Relaxed crystal structures

CuAlI4 (P-42c), relaxed in PBE:
{"group": "P-42c", "cell": {"a": 6.441, "c": 11.42}, "sites": [["Cu", "2e", 0, 0, 0], ["Al", "2b", 0.5, 0, 0.25], ["I", "8n", 0.2308, 0.2639, 0.6216]]}

CsAlI4 (P6222), relaxed in PBE:
{"group": "P6_222", "cell": {"a": 12.119, "c": 9.954}, "sites": [["Cs", "3c", 0.5, 0, 0], ["Al", "3d", 0.5, 0, 0.5], ["I", "12k", 0.4451, 0.1364, 0.3468]]}

NaAlI4 (P-42c), relaxed in PBE:
{"group": "P-42c", "cell": {"a": 7.379, "c": 11.701}, "sites": [["Na", "2e", 0, 0, 0], ["Al", "2b", 0.5, 0, 0.25], ["I", "8n", 0.2131, 0.3047, 0.6273]]}

NaAl2I7 (Fdd2), relaxed in PBE:
{"group": "Fdd2", "cell": {"a": 16.572, "b": 14.219, "c": 25.126}, "sites": [["Na", "8a", 0, 0, 0], ["I", "8a", 0, 0, 0.2375], ["Al", "16b", 0.0621, 0.1366, 0.1756], ["I", "16b", 0.974, 0.159, 0.094], ["I", "16b", 0.0563, 0.2788, 0.237], ["I", "16b", 0.2076, 0.0899, 0.1581]]}

AgAl2I7 (Fdd2), no spin, relaxed in PBE:
{"group": "Fdd2", "cell": {"a": 16.076, "b": 14.168, "c": 26.211}, "sites": [["Ag", "8a", 0, 0, 0], ["I", "8a", 0, 0, 0.196], ["Al", "16b", 0.0851, 0.1207, 0.1359], ["I", "16b", 0.9909, 0.1679, 0.0612], ["I", "16b", 0.0971, 0.2659, 0.1941], ["I", "16b", 0.2191, 0.0436, 0.112]]}

CsAl2I7 (Fdd2), relaxed in PBE:
{"group": "Fdd2", "cell": {"a": 16.746, "b": 15.481, "c": 26.78}, "sites": [["Cs", "8a", 0, 0, 0], ["I", "8a", 0, 0, 0.2246], ["Al", "16b", 0.0191, 0.143, 0.168], ["I", "16b", 0.9065, 0.1499, 0.1052], ["I", "16b", 0.013, 0.2599, 0.2342], ["I", "16b", 0.1561, 0.1331, 0.1275]]}

Cs6AlSb3 (P63/m), relaxed in PBE:
{"group": "P6_3/m", "cell": {"a": 14.56, "c": 6.072}, "sites": [["Al", "2c", "1/3", "2/3", 0.25], ["Sb", "6h", 0.5388, 0.7233, 0.25], ["Cs", "6h", 0.7151, 0.7473, 0.75], ["Cs", "6h", 0.4844, 0.8729, 0.75]]}

CsAl2I7 (I41), relaxed in PBE:
{"group": "I4_1", "cell": {"a": 10.71, "c": 27.013}, "sites": [["Cs", "4a", 0, 0, 0], ["I", "4a", 0, 0, 0.2183], ["Al", "8b", 0.85, 0.1435, 0.161], ["I", "8b", 0.7276, 0.0007, 0.1047], ["I", "8b", 0.7191, 0.2543, 0.2255], ["I", "8b", -0.0082, 0.2956, 0.1153]]}

KAl2I7 (I41), no spin, relaxed in PBE:
{"group": "I4_1", "cell": {"a": 10.952, "c": 29.193}, "sites": [["K", "4a", 0, 0, 0], ["I", "4a", 0, 0, 0.2265], ["Al", "8b", 0.912, 0.1743, 0.1699], ["I", "8b", 0.8077, 0.071, 0.103], ["I", "8b", 0.7582, 0.287, 0.2196], ["I", "8b", 0.0937, 0.3094, 0.1513]]}

RbAl2I7 (I41), relaxed in PBE:
{"group": "I4_1", "cell": {"a": 11.175, "c": 29.48}, "sites": [["Rb", "4a", 0, 0, 0], ["I", "4a", 0, 0, 0.2242], ["Al", "8b", 0.905, 0.168, 0.169], ["I", "8b", 0.8005, 0.0629, 0.1041], ["I", "8b", 0.7576, 0.2745, 0.2207], ["I", "8b", 0.0771, 0.3042, 0.1467]]}

CsAl2I7 (I41md), relaxed in PBE:
{"group": "I4_1md", "cell": {"a": 15.607, "c": 26.998}, "sites": [["Cs", "4a", 0, 0, 0], ["I", "4a", 0, 0, 0.2003], ["Al", "8b", 0, 0.1446, 0.1454], ["I", "8b", 0, 0.2525, 0.216], ["I", "16c", 0.1343, 0.1468, 0.0928]]}

CsAl2I5Cl2 (Fdd2), relaxed in PBE:
{"group": "Fdd2", "cell": {"a": 17.139, "b": 15.418, "c": 25.673}, "sites": [["Cs", "8a", 0, 0, 0], ["I", "8a", 0, 0, 0.231], ["Al", "16b", 0.0333, 0.1389, 0.1712], ["Cl", "16b", 0.043, 0.2368, 0.2303], ["I", "16b", 0.9227, 0.1644, 0.1082], ["I", "16b", 0.1633, 0.1118, 0.1269]]}

RbAl2I7 (Fdd2), relaxed in PBE:
{"group": "Fdd2", "cell": {"a": 17.175, "b": 15.708, "c": 26.593}, "sites": [["Rb", "8a", 0, 0, 0], ["I", "8a", 0, 0, 0.233], ["Al", "16b", 0.0382, 0.1341, 0.1746], ["I", "16b", 0.9385, 0.1472, 0.1049], ["I", "16b", 0.031, 0.2555, 0.2376], ["I", "16b", 0.1762, 0.1092, 0.1435]]}
